Relaxed crystal structures

Cs2Li2CoO4 (P-1), relaxed in r2SCAN+U:
{"group": "P-1", "cell": {"a": 5.716, "b": 5.846, "c": 9.289, "alpha": 84.14, "beta": 74.86, "gamma": 87.01}, "sites": [["Cs", "2i", 0.0117, 0.149, 0.2865], ["Cs", "2i", 0.2815, 0.7232, 0.0216], ["Li", "2i", 0.1985, 0.5878, 0.4216], ["Li", "2i", 0.4211, 0.1856, 0.4458], ["Co", "2i", 0.3631, 0.318, 0.7088], ["O", "2i", 0.1372, 0.3572, 0.5997], ["O", "2i", 0.2401, 0.202, 0.8947], ["O", "2i", 0.3978, 0.8629, 0.4026], ["O", "2i", 0.476, 0.4266, 0.2874]]}

Cs16Li16Co7O28(PO4) (P1), relaxed in r2SCAN+U:
{"group": "P1", "cell": {"a": 11.409, "b": 11.669, "c": 9.293, "alpha": 84.03, "beta": 75.03, "gamma": 86.97}, "sites": [["Cs", "1a", 0.0059, 0.0745, 0.2865], ["Cs", "1a", 0.5115, 0.0795, 0.2753], ["Cs", "1a", 0.0098, 0.5716, 0.2851], ["Cs", "1a", 0.5052, 0.5699, 0.2911], ["Cs", "1a", 0.4945, 0.4239, 0.7125], ["Cs", "1a", 1.0007, 0.428, 0.7036], ["Cs", "1a", 0.4967, 0.922, 0.7127], ["Cs", "1a", 0.9916, 0.9187, 0.7158], ["Cs", "1a", 0.1439, 0.3606, 0.0187], ["Cs", "1a", 0.6456, 0.365, 0.0169], ["Cs", "1a", 0.1457, 0.8606, 0.0191], ["Cs", "1a", 0.6407, 0.8561, 0.0228], ["Cs", "1a", 0.3621, 0.1393, 0.9756], ["Cs", "1a", 0.8613, 0.1385, 0.9775], ["Cs", "1a", 0.3576, 0.6282, 0.9847], ["Cs", "1a", 0.8601, 0.6337, 0.9787], ["Li", "1a", 0.1088, 0.2977, 0.4048], ["Li", "1a", 0.5992, 0.2952, 0.4188], ["Li", "1a", 0.101, 0.7923, 0.4204], ["Li", "1a", 0.6006, 0.7943, 0.4188], ["Li", "1a", 0.406, 0.2076, 0.5672], ["Li", "1a", 0.9031, 0.2063, 0.5776], ["Li", "1a", 0.4019, 0.7053, 0.5782], ["Li", "1a", 0.9016, 0.7049, 0.5761], ["Li", "1a", 0.2177, 0.0922, 0.4209], ["Li", "1a", 0.7123, 0.0922, 0.4443], ["Li", "1a", 0.2134, 0.5875, 0.4429], ["Li", "1a", 0.7132, 0.5924, 0.4438], ["Li", "1a", 0.292, 0.4001, 0.5381], ["Li", "1a", 0.7909, 0.4059, 0.5547], ["Li", "1a", 0.2872, 0.9053, 0.5526], ["Li", "1a", 0.792, 0.9067, 0.55], ["P", "1a", 0.1839, 0.1562, 0.6915], ["Co", "1a", 0.6847, 0.1562, 0.7074], ["Co", "1a", 0.1827, 0.6587, 0.7083], ["Co", "1a", 0.6822, 0.659, 0.7069], ["Co", "1a", 0.3269, 0.341, 0.2727], ["Co", "1a", 0.8212, 0.3391, 0.2925], ["Co", "1a", 0.3203, 0.841, 0.2903], ["Co", "1a", 0.8208, 0.8407, 0.288], ["O", "1a", 0.0833, 0.1775, 0.6045], ["O", "1a", 0.5699, 0.1748, 0.6], ["O", "1a", 0.069, 0.6793, 0.6], ["O", "1a", 0.5701, 0.678, 0.5961], ["O", "1a", 0.4342, 0.3217, 0.4019], ["O", "1a", 0.933, 0.3183, 0.4039], ["O", "1a", 0.432, 0.8243, 0.4019], ["O", "1a", 0.9328, 0.8203, 0.3986], ["O", "1a", 0.1309, 0.1003, 0.85], ["O", "1a", 0.6258, 0.0959, 0.8927], ["O", "1a", 0.1202, 0.6032, 0.8951], ["O", "1a", 0.6197, 0.6039, 0.8934], ["O", "1a", 0.3897, 0.3839, 0.0771], ["O", "1a", 0.8849, 0.3967, 0.1073], ["O", "1a", 0.3813, 0.8998, 0.1048], ["O", "1a", 0.8838, 0.8993, 0.1024], ["O", "1a", 0.2004, 0.4323, 0.3956], ["O", "1a", 0.7023, 0.4309, 0.4018], ["O", "1a", 0.1991, 0.9303, 0.4014], ["O", "1a", 0.7012, 0.9317, 0.399], ["O", "1a", 0.2854, 0.0765, 0.5994], ["O", "1a", 0.8063, 0.0681, 0.5941], ["O", "1a", 0.3004, 0.565, 0.6009], ["O", "1a", 0.8019, 0.5674, 0.5982], ["O", "1a", 0.2299, 0.2104, 0.2729], ["O", "1a", 0.74, 0.2121, 0.2862], ["O", "1a", 0.2409, 0.7126, 0.2874], ["O", "1a", 0.7395, 0.7133, 0.2847], ["O", "1a", 0.2471, 0.2698, 0.6969], ["O", "1a", 0.7653, 0.2839, 0.7123], ["O", "1a", 0.2638, 0.7871, 0.7111], ["O", "1a", 0.7625, 0.7874, 0.7094]]}

Cs16Li16Co7BO32 (P1), relaxed in r2SCAN+U:
{"group": "P1", "cell": {"a": 11.361, "b": 11.645, "c": 9.262, "alpha": 83.95, "beta": 75.08, "gamma": 87.2}, "sites": [["Cs", "1a", 0.0059, 0.0745, 0.2865], ["Cs", "1a", 0.5044, 0.0762, 0.2741], ["Cs", "1a", 0.0067, 0.5749, 0.2791], ["Cs", "1a", 0.5071, 0.5723, 0.2808], ["Cs", "1a", 0.4951, 0.4252, 0.7054], ["Cs", "1a", 0.9994, 0.4165, 0.7097], ["Cs", "1a", 0.4966, 0.9227, 0.7019], ["Cs", "1a", 0.9997, 0.929, 0.7033], ["Cs", "1a", 0.1418, 0.3611, 0.0168], ["Cs", "1a", 0.6457, 0.3623, 0.0127], ["Cs", "1a", 0.1505, 0.8731, 0.0045], ["Cs", "1a", 0.6418, 0.8595, 0.0159], ["Cs", "1a", 0.362, 0.1395, 0.9559], ["Cs", "1a", 0.8628, 0.1381, 0.9732], ["Cs", "1a", 0.3582, 0.6376, 0.975], ["Cs", "1a", 0.863, 0.6379, 0.9668], ["Li", "1a", 0.1031, 0.2917, 0.4185], ["Li", "1a", 0.5973, 0.2908, 0.419], ["Li", "1a", 0.101, 0.7934, 0.4148], ["Li", "1a", 0.6024, 0.7932, 0.4116], ["Li", "1a", 0.3901, 0.1969, 0.577], ["Li", "1a", 0.9107, 0.2025, 0.5779], ["Li", "1a", 0.4019, 0.7065, 0.569], ["Li", "1a", 0.9028, 0.7044, 0.5737], ["Li", "1a", 0.2077, 0.0962, 0.4431], ["Li", "1a", 0.7115, 0.0911, 0.4395], ["Li", "1a", 0.2117, 0.592, 0.439], ["Li", "1a", 0.7127, 0.5915, 0.4392], ["Li", "1a", 0.2856, 0.402, 0.5469], ["Li", "1a", 0.7927, 0.405, 0.5501], ["Li", "1a", 0.2824, 0.9162, 0.5552], ["Li", "1a", 0.7923, 0.9056, 0.5466], ["B", "1a", 0.18, 0.1601, 0.6776], ["Co", "1a", 0.6844, 0.1569, 0.7031], ["Co", "1a", 0.1831, 0.6576, 0.7033], ["Co", "1a", 0.6823, 0.6578, 0.702], ["Co", "1a", 0.3205, 0.3397, 0.2818], ["Co", "1a", 0.8193, 0.3391, 0.2882], ["Co", "1a", 0.3201, 0.8424, 0.2845], ["Co", "1a", 0.8227, 0.8408, 0.2825], ["O", "1a", 0.0836, 0.1765, 0.5933], ["O", "1a", 0.5674, 0.1752, 0.5977], ["O", "1a", 0.0699, 0.6776, 0.594], ["O", "1a", 0.5703, 0.6769, 0.5899], ["O", "1a", 0.4287, 0.3184, 0.3998], ["O", "1a", 0.9333, 0.3182, 0.3973], ["O", "1a", 0.4354, 0.8221, 0.3909], ["O", "1a", 0.9334, 0.8213, 0.3959], ["O", "1a", 0.1307, 0.1355, 0.8423], ["O", "1a", 0.6236, 0.0987, 0.8901], ["O", "1a", 0.1225, 0.6009, 0.8907], ["O", "1a", 0.619, 0.6006, 0.8885], ["O", "1a", 0.3859, 0.3971, 0.0957], ["O", "1a", 0.8818, 0.3984, 0.1023], ["O", "1a", 0.3804, 0.902, 0.0976], ["O", "1a", 0.8883, 0.8994, 0.0967], ["O", "1a", 0.2013, 0.4323, 0.3896], ["O", "1a", 0.6994, 0.4292, 0.3997], ["O", "1a", 0.2, 0.9321, 0.3949], ["O", "1a", 0.7021, 0.9312, 0.3924], ["O", "1a", 0.2757, 0.0744, 0.609], ["O", "1a", 0.8043, 0.067, 0.5909], ["O", "1a", 0.301, 0.5645, 0.5934], ["O", "1a", 0.8024, 0.5668, 0.5931], ["O", "1a", 0.2398, 0.2124, 0.2746], ["O", "1a", 0.7373, 0.2119, 0.282], ["O", "1a", 0.2393, 0.7137, 0.2804], ["O", "1a", 0.7421, 0.7123, 0.2784], ["O", "1a", 0.2403, 0.2694, 0.6921], ["O", "1a", 0.7662, 0.2842, 0.7086], ["O", "1a", 0.2648, 0.7863, 0.7045], ["O", "1a", 0.7629, 0.7862, 0.7062]]}

Cs16Li16Co7BO32 (P1), relaxed in HSE06:
{"group": "P1", "cell": {"a": 11.328, "b": 11.63, "c": 9.386, "alpha": 84.2, "beta": 75.73, "gamma": 86.87}, "sites": [["Cs", "1a", 0.0059, 0.0745, 0.2865], ["Cs", "1a", 0.5036, 0.0768, 0.2747], ["Cs", "1a", 0.0053, 0.5747, 0.2816], ["Cs", "1a", 0.5064, 0.5725, 0.282], ["Cs", "1a", 0.4977, 0.4298, 0.6952], ["Cs", "1a", 1.0024, 0.4189, 0.7011], ["Cs", "1a", 0.4984, 0.9274, 0.6912], ["Cs", "1a", 1.0025, 0.9344, 0.6941], ["Cs", "1a", 0.1412, 0.3641, 0.012], ["Cs", "1a", 0.6458, 0.3664, 0.0055], ["Cs", "1a", 0.1499, 0.8736, 0.0002], ["Cs", "1a", 0.6412, 0.8624, 0.0088], ["Cs", "1a", 0.3642, 0.1412, 0.9523], ["Cs", "1a", 0.8631, 0.1395, 0.9721], ["Cs", "1a", 0.3599, 0.638, 0.9734], ["Cs", "1a", 0.865, 0.639, 0.9647], ["Li", "1a", 0.103, 0.2936, 0.4139], ["Li", "1a", 0.5972, 0.2927, 0.4149], ["Li", "1a", 0.1008, 0.7952, 0.4111], ["Li", "1a", 0.6023, 0.7955, 0.4068], ["Li", "1a", 0.3907, 0.2002, 0.5728], ["Li", "1a", 0.9121, 0.2051, 0.5725], ["Li", "1a", 0.4033, 0.7094, 0.5647], ["Li", "1a", 0.9045, 0.7067, 0.5701], ["Li", "1a", 0.2096, 0.0995, 0.4385], ["Li", "1a", 0.7139, 0.0941, 0.4347], ["Li", "1a", 0.2138, 0.5949, 0.4346], ["Li", "1a", 0.7146, 0.5949, 0.4347], ["Li", "1a", 0.2853, 0.4032, 0.5423], ["Li", "1a", 0.7923, 0.4064, 0.5462], ["Li", "1a", 0.2816, 0.9178, 0.5512], ["Li", "1a", 0.792, 0.9068, 0.5428], ["B", "1a", 0.1826, 0.1631, 0.6692], ["Co", "1a", 0.6871, 0.1593, 0.6962], ["Co", "1a", 0.1856, 0.6602, 0.6962], ["Co", "1a", 0.6848, 0.6606, 0.6946], ["Co", "1a", 0.3197, 0.3417, 0.2805], ["Co", "1a", 0.8181, 0.3411, 0.2867], ["Co", "1a", 0.3188, 0.8443, 0.2833], ["Co", "1a", 0.8218, 0.8429, 0.2813], ["O", "1a", 0.0862, 0.1798, 0.5856], ["O", "1a", 0.5704, 0.179, 0.592], ["O", "1a", 0.0729, 0.6811, 0.5881], ["O", "1a", 0.5736, 0.6807, 0.5829], ["O", "1a", 0.4275, 0.3194, 0.3972], ["O", "1a", 0.9316, 0.3194, 0.3948], ["O", "1a", 0.4338, 0.8234, 0.3885], ["O", "1a", 0.9317, 0.8221, 0.394], ["O", "1a", 0.1337, 0.1386, 0.8315], ["O", "1a", 0.6273, 0.0999, 0.8772], ["O", "1a", 0.126, 0.6022, 0.8778], ["O", "1a", 0.6216, 0.6025, 0.8751], ["O", "1a", 0.3849, 0.4002, 0.1006], ["O", "1a", 0.88, 0.4009, 0.1064], ["O", "1a", 0.3776, 0.9051, 0.102], ["O", "1a", 0.8871, 0.9026, 0.1016], ["O", "1a", 0.2012, 0.4339, 0.3868], ["O", "1a", 0.6994, 0.4312, 0.3964], ["O", "1a", 0.1995, 0.9334, 0.3925], ["O", "1a", 0.702, 0.933, 0.3895], ["O", "1a", 0.2782, 0.0776, 0.602], ["O", "1a", 0.8059, 0.0697, 0.5853], ["O", "1a", 0.3028, 0.5676, 0.5877], ["O", "1a", 0.8038, 0.5696, 0.5877], ["O", "1a", 0.2405, 0.2154, 0.2708], ["O", "1a", 0.7376, 0.2146, 0.2786], ["O", "1a", 0.2397, 0.7164, 0.277], ["O", "1a", 0.7426, 0.7154, 0.2744], ["O", "1a", 0.2412, 0.2714, 0.688], ["O", "1a", 0.7673, 0.2859, 0.7037], ["O", "1a", 0.2656, 0.7883, 0.7], ["O", "1a", 0.7639, 0.788, 0.7015]]}

Cs16Li16Co7O28(CO4) (P1), relaxed in r2SCAN+U:
{"group": "P1", "cell": {"a": 11.344, "b": 11.614, "c": 9.262, "alpha": 84.23, "beta": 75.51, "gamma": 87.31}, "sites": [["Cs", "1a", 0.0059, 0.0745, 0.2865], ["Cs", "1a", 0.5076, 0.0781, 0.266], ["Cs", "1a", 0.009, 0.5756, 0.2755], ["Cs", "1a", 0.5071, 0.5729, 0.281], ["Cs", "1a", 0.4948, 0.4262, 0.7054], ["Cs", "1a", 1.001, 0.4213, 0.7043], ["Cs", "1a", 0.5006, 0.9234, 0.6971], ["Cs", "1a", 1.0024, 0.9325, 0.702], ["Cs", "1a", 0.1423, 0.3587, 0.0089], ["Cs", "1a", 0.6467, 0.3629, 0.0128], ["Cs", "1a", 0.1501, 0.8762, 0.0018], ["Cs", "1a", 0.6427, 0.8601, 0.0136], ["Cs", "1a", 0.3595, 0.1381, 0.9475], ["Cs", "1a", 0.867, 0.1397, 0.9694], ["Cs", "1a", 0.3582, 0.6396, 0.975], ["Cs", "1a", 0.8643, 0.6394, 0.9653], ["Li", "1a", 0.1063, 0.2946, 0.4153], ["Li", "1a", 0.5993, 0.2919, 0.4156], ["Li", "1a", 0.1019, 0.7948, 0.4146], ["Li", "1a", 0.6029, 0.794, 0.4101], ["Li", "1a", 0.3902, 0.2024, 0.5698], ["Li", "1a", 0.9088, 0.2055, 0.5785], ["Li", "1a", 0.4029, 0.7071, 0.5682], ["Li", "1a", 0.9038, 0.7062, 0.5723], ["Li", "1a", 0.2105, 0.0996, 0.4422], ["Li", "1a", 0.7124, 0.0922, 0.4381], ["Li", "1a", 0.2138, 0.5924, 0.4367], ["Li", "1a", 0.7143, 0.5924, 0.4374], ["Li", "1a", 0.2852, 0.3975, 0.5425], ["Li", "1a", 0.7926, 0.4068, 0.5503], ["Li", "1a", 0.2817, 0.9165, 0.5572], ["Li", "1a", 0.7942, 0.9071, 0.5457], ["C", "1a", 0.1801, 0.1626, 0.6877], ["Co", "1a", 0.6846, 0.1589, 0.7016], ["Co", "1a", 0.1847, 0.6579, 0.7016], ["Co", "1a", 0.6834, 0.6587, 0.7003], ["Co", "1a", 0.3222, 0.3402, 0.2745], ["Co", "1a", 0.8215, 0.3397, 0.2885], ["Co", "1a", 0.3206, 0.8447, 0.2853], ["Co", "1a", 0.8227, 0.8414, 0.2822], ["O", "1a", 0.0916, 0.1808, 0.5948], ["O", "1a", 0.5684, 0.1773, 0.5941], ["O", "1a", 0.0715, 0.6782, 0.5918], ["O", "1a", 0.5716, 0.6771, 0.5871], ["O", "1a", 0.4325, 0.3186, 0.39], ["O", "1a", 0.935, 0.3186, 0.4], ["O", "1a", 0.4356, 0.8248, 0.3928], ["O", "1a", 0.9338, 0.8224, 0.3956], ["O", "1a", 0.1259, 0.1192, 0.8285], ["O", "1a", 0.6231, 0.1003, 0.8872], ["O", "1a", 0.1239, 0.6005, 0.8878], ["O", "1a", 0.62, 0.6016, 0.8859], ["O", "1a", 0.3856, 0.396, 0.0881], ["O", "1a", 0.884, 0.3996, 0.1039], ["O", "1a", 0.3808, 0.9041, 0.0992], ["O", "1a", 0.8872, 0.9002, 0.0973], ["O", "1a", 0.2044, 0.4339, 0.3826], ["O", "1a", 0.7011, 0.4299, 0.3983], ["O", "1a", 0.201, 0.9347, 0.3964], ["O", "1a", 0.7025, 0.932, 0.3922], ["O", "1a", 0.2743, 0.0804, 0.6127], ["O", "1a", 0.8055, 0.0694, 0.5902], ["O", "1a", 0.3017, 0.5638, 0.5923], ["O", "1a", 0.8039, 0.5682, 0.5919], ["O", "1a", 0.2393, 0.2126, 0.2714], ["O", "1a", 0.74, 0.2122, 0.2806], ["O", "1a", 0.2403, 0.7155, 0.2806], ["O", "1a", 0.7418, 0.7128, 0.2768], ["O", "1a", 0.24, 0.2671, 0.6855], ["O", "1a", 0.7667, 0.2864, 0.7085], ["O", "1a", 0.2669, 0.7867, 0.704], ["O", "1a", 0.7631, 0.788, 0.7051]]}

Cs15KLi16Co7O28(CO4) (P1), relaxed in r2SCAN+U:
{"group": "P1", "cell": {"a": 11.332, "b": 11.601, "c": 9.198, "alpha": 83.98, "beta": 74.98, "gamma": 86.98}, "sites": [["Cs", "1a", 0.0059, 0.0745, 0.2865], ["Cs", "1a", 0.511, 0.08, 0.2631], ["Cs", "1a", 0.0136, 0.5726, 0.2685], ["Cs", "1a", 0.509, 0.5759, 0.2778], ["Cs", "1a", 0.494, 0.4232, 0.7082], ["Cs", "1a", 0.0016, 0.4218, 0.7037], ["Cs", "1a", 0.4917, 0.9296, 0.707], ["Cs", "1a", 0.0039, 0.9292, 0.7027], ["Cs", "1a", 0.1517, 0.3475, -0.0006], ["Cs", "1a", 0.6482, 0.363, 0.0147], ["Cs", "1a", 0.1511, 0.8778, 0.0023], ["Cs", "1a", 0.6438, 0.8639, 0.0111], ["K", "1a", 0.3602, 0.1329, 0.9667], ["Cs", "1a", 0.872, 0.1416, 0.9638], ["Cs", "1a", 0.3572, 0.6378, 0.9722], ["Cs", "1a", 0.8636, 0.6383, 0.9661], ["Li", "1a", 0.1086, 0.2925, 0.4161], ["Li", "1a", 0.6024, 0.2935, 0.4112], ["Li", "1a", 0.1026, 0.7938, 0.4123], ["Li", "1a", 0.6024, 0.7969, 0.4129], ["Li", "1a", 0.3953, 0.2019, 0.568], ["Li", "1a", 0.9057, 0.2048, 0.5817], ["Li", "1a", 0.4034, 0.7077, 0.5677], ["Li", "1a", 0.9039, 0.7048, 0.5703], ["Li", "1a", 0.2122, 0.0983, 0.442], ["Li", "1a", 0.7116, 0.0928, 0.4413], ["Li", "1a", 0.2157, 0.5925, 0.4325], ["Li", "1a", 0.7149, 0.5931, 0.4368], ["Li", "1a", 0.2888, 0.3966, 0.5387], ["Li", "1a", 0.7929, 0.4072, 0.5498], ["Li", "1a", 0.2848, 0.9147, 0.5543], ["Li", "1a", 0.7922, 0.9071, 0.549], ["C", "1a", 0.1869, 0.1603, 0.6892], ["Co", "1a", 0.679, 0.1606, 0.706], ["Co", "1a", 0.185, 0.6556, 0.6998], ["Co", "1a", 0.6823, 0.6593, 0.7026], ["Co", "1a", 0.3249, 0.3386, 0.269], ["Co", "1a", 0.8261, 0.3388, 0.2863], ["Co", "1a", 0.3211, 0.8487, 0.2819], ["Co", "1a", 0.8228, 0.8427, 0.2814], ["O", "1a", 0.0945, 0.1789, 0.6008], ["O", "1a", 0.5693, 0.1788, 0.5901], ["O", "1a", 0.0722, 0.676, 0.5891], ["O", "1a", 0.5701, 0.6791, 0.5903], ["O", "1a", 0.4362, 0.3189, 0.3831], ["O", "1a", 0.9371, 0.317, 0.4018], ["O", "1a", 0.4355, 0.8278, 0.3906], ["O", "1a", 0.9351, 0.822, 0.393], ["O", "1a", 0.1368, 0.1157, 0.833], ["O", "1a", 0.6065, 0.1084, 0.8938], ["O", "1a", 0.1241, 0.5952, 0.8867], ["O", "1a", 0.619, 0.6029, 0.8909], ["O", "1a", 0.3874, 0.3924, 0.0795], ["O", "1a", 0.8917, 0.3963, 0.0992], ["O", "1a", 0.3789, 0.9155, 0.0962], ["O", "1a", 0.8866, 0.9026, 0.0944], ["O", "1a", 0.2068, 0.4327, 0.3788], ["O", "1a", 0.7043, 0.4308, 0.3939], ["O", "1a", 0.1989, 0.9344, 0.3982], ["O", "1a", 0.7026, 0.9333, 0.3946], ["O", "1a", 0.2801, 0.0793, 0.6091], ["O", "1a", 0.8018, 0.068, 0.5997], ["O", "1a", 0.3042, 0.5631, 0.588], ["O", "1a", 0.803, 0.5677, 0.5926], ["O", "1a", 0.2431, 0.2098, 0.2673], ["O", "1a", 0.7452, 0.2112, 0.2793], ["O", "1a", 0.2443, 0.7179, 0.2754], ["O", "1a", 0.7413, 0.7147, 0.2763], ["O", "1a", 0.2459, 0.2655, 0.6847], ["O", "1a", 0.7635, 0.2868, 0.7103], ["O", "1a", 0.2652, 0.7851, 0.704], ["O", "1a", 0.7642, 0.787, 0.7068]]}

Cs16Li16Co7O28(BO3)F (P1), relaxed in r2SCAN+U:
{"group": "P1", "cell": {"a": 11.347, "b": 11.609, "c": 9.377, "alpha": 84.76, "beta": 75.89, "gamma": 87.25}, "sites": [["Cs", "1a", 0.0059, 0.0745, 0.2865], ["Cs", "1a", 0.5139, 0.0783, 0.2686], ["Cs", "1a", 0.0114, 0.5741, 0.2799], ["Cs", "1a", 0.512, 0.575, 0.2808], ["Cs", "1a", 0.5027, 0.4288, 0.7022], ["Cs", "1a", 1.0084, 0.4257, 0.7012], ["Cs", "1a", 0.5066, 0.9274, 0.6955], ["Cs", "1a", 1.0151, 0.936, 0.702], ["Cs", "1a", 0.1455, 0.3581, 0.0117], ["Cs", "1a", 0.6506, 0.3656, 0.0105], ["Cs", "1a", 0.1439, 0.8608, 0.0241], ["Cs", "1a", 0.6486, 0.8623, 0.0089], ["Cs", "1a", 0.3613, 0.1354, 0.956], ["Cs", "1a", 0.868, 0.1399, 0.9754], ["Cs", "1a", 0.3673, 0.6403, 0.9709], ["Cs", "1a", 0.8697, 0.6405, 0.9679], ["Li", "1a", 0.1087, 0.2973, 0.4077], ["Li", "1a", 0.6053, 0.2947, 0.4143], ["Li", "1a", 0.1062, 0.7946, 0.4132], ["Li", "1a", 0.6057, 0.7957, 0.4124], ["Li", "1a", 0.4077, 0.2061, 0.5694], ["Li", "1a", 0.9151, 0.2082, 0.5733], ["Li", "1a", 0.4086, 0.7093, 0.5697], ["Li", "1a", 0.9101, 0.7081, 0.5711], ["Li", "1a", 0.2169, 0.0916, 0.4218], ["Li", "1a", 0.7179, 0.0949, 0.4398], ["Li", "1a", 0.2192, 0.5944, 0.4371], ["Li", "1a", 0.7181, 0.5944, 0.4388], ["Li", "1a", 0.2943, 0.405, 0.5417], ["Li", "1a", 0.7982, 0.4083, 0.549], ["Li", "1a", 0.2938, 0.9156, 0.5462], ["Li", "1a", 0.8003, 0.9086, 0.5458], ["B", "1a", 0.2068, 0.1813, 0.6257], ["Co", "1a", 0.6918, 0.1615, 0.7004], ["Co", "1a", 0.1911, 0.6622, 0.6988], ["Co", "1a", 0.6911, 0.6617, 0.6984], ["Co", "1a", 0.3273, 0.3425, 0.2783], ["Co", "1a", 0.8242, 0.3421, 0.289], ["Co", "1a", 0.3258, 0.8421, 0.2852], ["Co", "1a", 0.8234, 0.8409, 0.285], ["O", "1a", 0.0955, 0.1839, 0.5851], ["O", "1a", 0.577, 0.1804, 0.5909], ["O", "1a", 0.0782, 0.6817, 0.5889], ["O", "1a", 0.5775, 0.6809, 0.5885], ["O", "1a", 0.4382, 0.3215, 0.3922], ["O", "1a", 0.9379, 0.3223, 0.3992], ["O", "1a", 0.4376, 0.8265, 0.3975], ["O", "1a", 0.9377, 0.82, 0.3934], ["F", "1a", 0.1109, 0.1035, 0.9774], ["O", "1a", 0.6289, 0.1033, 0.882], ["O", "1a", 0.1305, 0.6031, 0.8807], ["O", "1a", 0.629, 0.604, 0.8807], ["O", "1a", 0.3897, 0.4003, 0.0961], ["O", "1a", 0.8855, 0.4023, 0.1079], ["O", "1a", 0.3874, 0.9002, 0.1031], ["O", "1a", 0.883, 0.898, 0.102], ["O", "1a", 0.2083, 0.4345, 0.3868], ["O", "1a", 0.7046, 0.4319, 0.3998], ["O", "1a", 0.2046, 0.9318, 0.3932], ["O", "1a", 0.706, 0.9331, 0.3962], ["O", "1a", 0.2872, 0.0858, 0.5889], ["O", "1a", 0.8118, 0.0709, 0.5914], ["O", "1a", 0.3091, 0.569, 0.5899], ["O", "1a", 0.8101, 0.5705, 0.5897], ["O", "1a", 0.2461, 0.2147, 0.2714], ["O", "1a", 0.7434, 0.2139, 0.2813], ["O", "1a", 0.2462, 0.7129, 0.2796], ["O", "1a", 0.7416, 0.7128, 0.2797], ["O", "1a", 0.2498, 0.2733, 0.6798], ["O", "1a", 0.774, 0.2891, 0.7069], ["O", "1a", 0.2709, 0.7924, 0.703], ["O", "1a", 0.7719, 0.7904, 0.7038]]}

Cs16Li16Co7O28(SO4) (P1), relaxed in r2SCAN+U:
{"group": "P1", "cell": {"a": 11.463, "b": 11.738, "c": 9.285, "alpha": 83.75, "beta": 74.79, "gamma": 87.05}, "sites": [["Cs", "1a", 0.0059, 0.0745, 0.2865], ["Cs", "1a", 0.516, 0.0773, 0.2749], ["Cs", "1a", 0.0102, 0.5811, 0.2831], ["Cs", "1a", 0.5041, 0.5821, 0.2832], ["Cs", "1a", 0.4958, 0.4319, 0.7113], ["Cs", "1a", -0.0045, 0.4386, 0.7018], ["Cs", "1a", 0.4873, 0.9206, 0.7172], ["Cs", "1a", 0.9959, 0.9193, 0.7067], ["Cs", "1a", 0.1444, 0.3679, 0.0225], ["Cs", "1a", 0.6424, 0.3684, 0.0181], ["Cs", "1a", 0.1418, 0.8561, 0.0241], ["Cs", "1a", 0.6427, 0.8623, 0.0147], ["Cs", "1a", 0.3602, 0.1384, 0.9835], ["Cs", "1a", 0.8577, 0.1433, 0.9761], ["Cs", "1a", 0.3567, 0.6342, 0.9817], ["Cs", "1a", 0.8573, 0.637, 0.9808], ["Li", "1a", 0.1069, 0.3066, 0.3953], ["Li", "1a", 0.5992, 0.3028, 0.4151], ["Li", "1a", 0.1074, 0.7978, 0.4084], ["Li", "1a", 0.5967, 0.8008, 0.4164], ["Li", "1a", 0.411, 0.2161, 0.5631], ["Li", "1a", 0.8861, 0.2161, 0.5692], ["Li", "1a", 0.4034, 0.7067, 0.5724], ["Li", "1a", 0.9018, 0.7115, 0.5712], ["Li", "1a", 0.226, 0.0862, 0.406], ["Li", "1a", 0.7093, 0.0966, 0.4461], ["Li", "1a", 0.2154, 0.5967, 0.4277], ["Li", "1a", 0.7128, 0.6002, 0.438], ["Li", "1a", 0.2937, 0.4147, 0.5292], ["Li", "1a", 0.7889, 0.4152, 0.5488], ["Li", "1a", 0.2885, 0.8836, 0.5334], ["Li", "1a", 0.7876, 0.9115, 0.5517], ["S", "1a", 0.1828, 0.1671, 0.6914], ["Co", "1a", 0.678, 0.1621, 0.7099], ["Co", "1a", 0.1816, 0.6599, 0.7039], ["Co", "1a", 0.6831, 0.6628, 0.7036], ["Co", "1a", 0.3269, 0.3446, 0.2724], ["Co", "1a", 0.8213, 0.3434, 0.2873], ["Co", "1a", 0.3273, 0.8458, 0.2684], ["Co", "1a", 0.8181, 0.8486, 0.2872], ["O", "1a", 0.0824, 0.1882, 0.6173], ["O", "1a", 0.5645, 0.1789, 0.6018], ["O", "1a", 0.0678, 0.6843, 0.5979], ["O", "1a", 0.5707, 0.6813, 0.5945], ["O", "1a", 0.4324, 0.3286, 0.4035], ["O", "1a", 0.9331, 0.3231, 0.3988], ["O", "1a", 0.4325, 0.8263, 0.398], ["O", "1a", 0.9296, 0.8277, 0.397], ["O", "1a", 0.1368, 0.1099, 0.8438], ["O", "1a", 0.6223, 0.1069, 0.8982], ["O", "1a", 0.1177, 0.6018, 0.8901], ["O", "1a", 0.622, 0.6042, 0.8896], ["O", "1a", 0.3886, 0.3845, 0.0762], ["O", "1a", 0.8854, 0.3959, 0.0994], ["O", "1a", 0.3863, 0.8945, 0.0735], ["O", "1a", 0.8819, 0.911, 0.1025], ["O", "1a", 0.1994, 0.4359, 0.3923], ["O", "1a", 0.7042, 0.4375, 0.3929], ["O", "1a", 0.1989, 0.9335, 0.3984], ["O", "1a", 0.6988, 0.9379, 0.4003], ["O", "1a", 0.2793, 0.094, 0.5999], ["O", "1a", 0.8006, 0.0743, 0.5981], ["O", "1a", 0.2998, 0.5686, 0.594], ["O", "1a", 0.8024, 0.5735, 0.5913], ["O", "1a", 0.2281, 0.214, 0.2773], ["O", "1a", 0.7381, 0.217, 0.2874], ["O", "1a", 0.2306, 0.7162, 0.2724], ["O", "1a", 0.7385, 0.7219, 0.2806], ["O", "1a", 0.2406, 0.2765, 0.6993], ["O", "1a", 0.7578, 0.2916, 0.706], ["O", "1a", 0.2624, 0.7867, 0.7103], ["O", "1a", 0.763, 0.7902, 0.708]]}
